Relaxed structures: Fm-3m KCl(110) on Pnnm InS(100)

3 cells of KCl(110) on 2 of InS(100), with [1-1-2] along [001]; the film is strained by +3.5% and −1.0% in the plane and −0.5% along its normal. The learned potential PET-MAD placed the film on the substrate, for up to three pairs of terminations. DFT then relaxed up to 6 Å on each side of the interface, with the rest of the substrate held and the rest of the film rigid, and the same atoms of each slab alone.

The interface (27 Cl, 40 In, 27 K and 40 S atoms), relaxed in r2SCAN+rVV10:
134
Lattice="7.9088 0 0 0 10.6999 0 0 0 57.6" pbc="T T F"
S 0.004 6.6 6.562
S 3.959 6.6 6.562
In 1.982 6.918 7.895
In 5.936 6.918 7.895
S 1.981 9.19 9.047
S 5.935 9.19 9.047
In 1.972 4.712 9.76
In 5.926 4.712 9.76
In 0.004 9.355 10.603
In 3.958 9.355 10.603
S 3.949 3.404 10.765
S 7.903 3.404 10.765
S 0.005 6.921 11.422
S 3.959 6.921 11.422
In 3.954 1.146 11.901
In 7.908 1.146 11.901
In 1.982 6.64 13.034
In 5.937 6.64 13.034
S 1.977 1.636 13.463
S 5.932 1.636 13.463
S 1.977 9.064 13.632
S 5.932 9.064 13.632
In 1.977 4.075 14.108
In 5.932 4.075 14.108
In 0 9.425 15.231
In 3.954 9.425 15.231
S 0 3.714 15.707
S 3.954 3.714 15.707
S 0 6.986 15.876
S 3.954 6.986 15.876
In 0 1.275 16.351
In 3.954 1.275 16.351
In 1.977 6.625 17.475
In 5.932 6.625 17.475
S 1.977 1.636 17.951
S 5.932 1.636 17.951
S 1.977 9.064 18.12
S 5.932 9.064 18.12
In 1.977 4.075 18.595
In 5.932 4.075 18.595
In 0 9.425 19.719
In 3.954 9.425 19.719
S 0 3.714 20.194
S 3.954 3.714 20.194
S 0 6.986 20.364
S 3.954 6.986 20.364
In 0 1.275 20.839
In 3.954 1.275 20.839
In 1.977 6.625 21.963
In 5.932 6.625 21.963
S 1.977 1.636 22.438
S 5.932 1.636 22.438
S 1.977 9.064 22.607
S 5.932 9.064 22.607
In 1.977 4.075 23.083
In 5.932 4.075 23.083
In 0 9.425 24.207
In 3.954 9.425 24.207
S 0 3.72 24.655
S 3.946 3.73 24.656
S 4.02 7.007 24.904
S 0.023 7.024 24.951
In 0.003 1.29 25.306
In 3.914 1.304 25.306
In 5.951 6.447 26.486
In 2.038 6.626 26.508
S 5.919 1.539 26.878
S 1.949 1.663 26.914
S 2.157 8.922 27.47
In 1.977 4.092 27.717
In 5.931 3.958 27.757
S 6.181 8.233 28.176
In 4.3 9.74 28.462
In 0.167 10.357 28.784
S 3.915 3.77 29.274
S 0.031 4 29.338
In 4.082 1.345 29.985
S 1.94 0.559 31.08
In 0.126 2.195 31.107
S 5.719 1.877 31.734
Cl 0.701 3.273 33.284
K 5.729 4.671 33.427
Cl 3.323 6.418 33.626
K 0.842 8.088 33.563
K 3.738 0.65 33.76
Cl 6.224 9.622 33.758
K 7.369 1.011 35.624
Cl 4.706 2.783 35.703
K 2.106 4.604 35.734
Cl 7.343 6.234 35.665
K 4.736 8.026 35.796
Cl 2.062 9.892 35.764
K 3.399 0.98 37.944
Cl 0.765 2.753 37.865
K 6.039 4.526 37.918
K 0.719 8.096 37.9
Cl 6.031 9.928 37.91
Cl 3.382 6.308 37.965
K 7.343 0.974 40.106
Cl 4.707 2.757 40.106
K 2.07 4.54 40.106
Cl 7.343 6.324 40.106
K 4.707 8.107 40.106
Cl 2.07 9.89 40.106
K 3.388 0.974 42.302
Cl 0.752 2.757 42.302
K 6.025 4.54 42.302
Cl 3.388 6.324 42.302
K 0.752 8.107 42.302
Cl 6.025 9.89 42.302
K 7.343 0.974 44.498
Cl 4.707 2.757 44.498
K 2.07 4.54 44.498
Cl 7.343 6.324 44.498
K 4.707 8.107 44.498
Cl 2.07 9.89 44.498
K 3.388 0.974 46.694
Cl 0.752 2.757 46.694
K 6.025 4.54 46.694
Cl 3.388 6.324 46.694
K 0.752 8.107 46.694
Cl 6.025 9.89 46.694
K 7.35 0.974 48.928
Cl 4.71 2.757 48.918
K 2.077 4.541 48.928
Cl 7.346 6.323 48.918
K 4.713 8.107 48.928
Cl 2.073 9.89 48.918
K 3.391 0.97 50.984
Cl 0.76 2.756 51.037
K 6.027 4.536 50.984
Cl 3.397 6.323 51.037
K 0.755 8.103 50.984
Cl 6.033 9.89 51.037

The strained slab of Fm-3m KCl(110) alone (27 Cl and 27 K atoms), relaxed in r2SCAN+rVV10:
54
Lattice="7.9088 0 0 0 10.6999 0 0 0 30.72" pbc="T T F"
Cl 0.779 2.742 6.624
Cl 3.422 6.301 6.62
Cl 6.062 9.87 6.624
K 3.421 0.952 6.694
K 6.059 4.513 6.691
K 0.786 8.079 6.696
K 7.367 0.956 8.732
K 2.102 4.524 8.731
K 4.735 8.089 8.726
Cl 4.73 2.74 8.772
Cl 7.366 6.307 8.774
Cl 2.093 9.874 8.77
K 3.401 0.96 10.996
Cl 0.764 2.749 10.974
K 6.037 4.532 10.995
Cl 3.4 6.318 10.975
K 0.768 8.097 10.997
Cl 6.036 9.879 10.974
K 7.347 0.97 13.169
Cl 4.711 2.754 13.169
K 2.075 4.537 13.169
Cl 7.347 6.32 13.169
K 4.711 8.104 13.169
Cl 2.075 9.887 13.169
K 3.393 0.97 15.365
Cl 0.757 2.754 15.365
K 6.029 4.537 15.365
Cl 3.393 6.32 15.365
K 0.757 8.104 15.365
Cl 6.029 9.887 15.365
K 7.347 0.97 17.561
Cl 4.711 2.754 17.561
K 2.075 4.537 17.561
Cl 7.347 6.32 17.561
K 4.711 8.104 17.561
Cl 2.075 9.887 17.561
K 3.393 0.97 19.758
Cl 0.757 2.754 19.758
K 6.029 4.537 19.758
Cl 3.393 6.32 19.758
K 0.757 8.104 19.758
Cl 6.029 9.887 19.758
K 7.354 0.971 21.991
Cl 4.714 2.753 21.982
K 2.082 4.537 21.991
Cl 7.35 6.32 21.982
K 4.718 8.104 21.991
Cl 2.078 9.886 21.982
K 3.395 0.966 24.047
K 6.032 4.533 24.047
K 0.759 8.1 24.047
Cl 0.765 2.753 24.1
Cl 3.401 6.32 24.1
Cl 6.037 9.886 24.1
